Relaxed point defects in AsPN2Mg6 (R32)

Each is one defect in a periodic cell, named by the atoms that it adds and removes. Nearby atoms may have rearranged, and its site needn't be the most stable one. Unless it was free, the lattice is the bulk crystal's, which may come from another functional.

Se in place of one N atom (As6Mg36N11P6Se, charge +1), loosely relaxed in r2SCAN+rVV10:
60
Lattice="0 3.4169 9.598 0 10.2506 0 -8.8773 5.1253 0" pbc="T T T"
Mg -4.424 2.882 0.135
Mg -6.273 5.108 0.08
Mg -7.356 7.918 0.077
Mg -1.499 7.919 0.201
N -3.047 11.964 1.137
N -5.86 6.901 1.158
N -8.859 11.877 1.17
Mg -1.873 10.691 2.11
Mg -7.486 10.655 2.206
Mg -4.407 5.81 2.266
Mg -5.432 8.631 2.325
P -0.044 3.422 2.394
Mg -4.628 11.409 2.397
Mg -8.27 13.324 2.404
P -5.791 13.714 2.39
Mg -2.689 3.369 2.471
Mg -1.493 6.102 2.501
Mg -7.249 6.558 2.521
P -2.941 8.402 2.46
N -2.959 5.121 3.634
N -5.937 10.268 3.559
Se -8.859 15.364 3.555
Mg -0.46 2.049 4.737
Mg -6.198 12.035 4.716
Mg -4.417 14.337 4.7
Mg -3.341 6.812 4.829
As -5.935 6.913 4.843
Mg -1.621 8.971 4.775
Mg -7.377 9.317 4.764
As -3.026 11.928 4.76
As -8.861 11.951 4.825
Mg -4.463 9.613 4.927
Mg -1.498 4.616 5.026
Mg -7.249 14.873 5.269
N -0.03 3.49 6.033
N -3.043 8.5 6.074
N -5.869 13.667 6.053
Mg -4.47 12.5 7.024
Mg -7.483 7.452 7.096
P -2.933 5.112 7.202
Mg -1.619 7.396 7.179
Mg -2.587 10.219 7.231
P -5.949 10.274 7.186
P -8.858 15.361 7.23
Mg -4.585 7.975 7.324
Mg -8.585 10.213 7.306
Mg -7.433 12.923 7.265
Mg -1.506 13.003 7.329
Mg -5.48 15.325 7.334
N -5.946 6.841 8.411
N -0.019 6.827 8.411
N -2.966 11.951 8.384
Mg -4.435 10.894 9.397
Mg -3.327 13.785 9.366
Mg -7.418 15.99 9.403
Mg -0.312 8.59 9.473
Mg -1.428 5.82 9.596
As -2.961 8.561 9.587
As -5.94 13.661 9.596
As -0.052 13.654 9.574

Se in place of one N atom (As6Mg36N11P6Se, charge +1), relaxed in HSE06:
60
Lattice="0 3.4169 9.598 0 10.2506 0 -8.8773 5.1253 0" pbc="T T T"
Mg -4.43 2.881 0.14
Mg -6.269 5.111 0.074
Mg -7.357 7.916 0.076
Mg -1.495 7.915 0.199
N -3.046 11.966 1.135
N -5.858 6.901 1.153
N -8.858 11.872 1.169
Mg -1.858 10.692 2.094
Mg -7.48 10.662 2.209
Mg -4.409 5.811 2.268
Mg -5.436 8.629 2.33
P -0.044 3.419 2.394
Mg -4.618 11.402 2.404
Mg -8.275 13.33 2.392
P -5.794 13.728 2.393
Mg -2.68 3.364 2.476
Mg -1.493 6.107 2.502
Mg -7.251 6.554 2.512
P -2.936 8.405 2.462
Se -8.86 15.364 3.543
N -2.96 5.121 3.632
N -5.935 10.267 3.564
Mg -0.462 2.056 4.732
Mg -6.198 12.039 4.712
Mg -4.416 14.333 4.703
Mg -3.348 6.803 4.837
As -5.948 6.912 4.836
Mg -1.633 8.964 4.758
Mg -7.381 9.316 4.758
As -3.029 11.923 4.767
As -8.864 11.959 4.821
Mg -4.471 9.612 4.936
Mg -1.501 4.619 5.029
Mg -7.25 14.876 5.277
N -0.029 3.492 6.032
N -3.042 8.5 6.072
N -5.87 13.666 6.059
Mg -4.468 12.495 7.023
Mg -7.486 7.449 7.097
P -2.928 5.113 7.212
Mg -1.617 7.399 7.178
Mg -2.587 10.22 7.226
P -5.952 10.276 7.187
P -8.868 15.357 7.238
Mg -4.584 7.971 7.324
Mg -8.582 10.215 7.301
Mg -7.439 12.927 7.266
Mg -1.503 13.007 7.33
Mg -5.477 15.327 7.336
N -5.946 6.842 8.412
N -0.02 6.824 8.41
N -2.96 11.952 8.382
Mg -4.427 10.897 9.399
Mg -3.327 13.782 9.37
Mg -7.416 15.987 9.402
Mg -0.309 8.585 9.476
Mg -1.431 5.823 9.592
As -2.962 8.558 9.596
As -5.939 13.653 9.587
As -0.045 13.66 9.596

Se in place of one N atom (As6Mg36N11P6Se, atomic moments summing to 0.2 μB), loosely relaxed in HSE06:
60
Lattice="0 3.4169 9.598 0 10.2506 0 -8.8773 5.1253 0" pbc="T T T"
Mg -1.427 2.399 0.005
Mg -4.428 2.877 0.141
Mg -6.268 5.113 0.061
Mg -7.356 7.912 0.077
Mg -1.49 7.909 0.191
N -3.048 11.96 1.143
N -5.862 6.893 1.156
N -8.862 11.867 1.17
Mg -1.866 10.678 2.103
Mg -7.487 10.663 2.217
Mg -4.416 5.804 2.271
Mg -5.45 8.613 2.349
P -0.036 3.422 2.397
P -2.945 8.392 2.443
Mg -4.627 11.4 2.403
Mg -8.29 13.334 2.386
P -5.813 13.711 2.384
Mg -2.679 3.357 2.481
Mg -1.498 6.099 2.504
Mg -7.267 6.528 2.501
N -2.97 5.115 3.637
Se 0.001 10.237 3.571
N -5.938 10.266 3.569
Mg -0.461 2.067 4.733
Mg -1.649 8.952 4.744
Mg -6.207 12.044 4.709
Mg -4.428 14.324 4.698
Mg -3.362 6.798 4.84
As -5.958 6.909 4.833
Mg -7.386 9.318 4.768
As -8.869 11.947 4.824
As -3.025 11.934 4.78
Mg -4.48 9.615 4.944
Mg -1.509 4.615 5.036
Mg -7.258 14.887 5.293
N -0.034 3.496 6.045
N -3.048 8.5 6.072
N -5.877 13.665 6.062
Mg -4.477 12.492 7.029
Mg -7.494 7.44 7.098
P -2.94 5.115 7.218
Mg -1.622 7.402 7.185
Mg -2.592 10.22 7.225
P -5.957 10.276 7.196
Mg -4.59 7.97 7.319
Mg -8.584 10.213 7.312
Mg -7.448 12.931 7.268
Mg -1.511 13.005 7.332
Mg -5.479 15.322 7.339
P -8.87 15.356 7.255
N -5.947 6.837 8.41
N -0.022 6.823 8.416
N -2.965 11.95 8.387
Mg -4.426 10.899 9.415
Mg -3.325 13.779 9.374
Mg -7.413 15.98 9.406
Mg -0.312 8.579 9.485
As -2.964 8.554 9.595
As -0.04 13.647 9.593
As -5.934 13.652 9.593
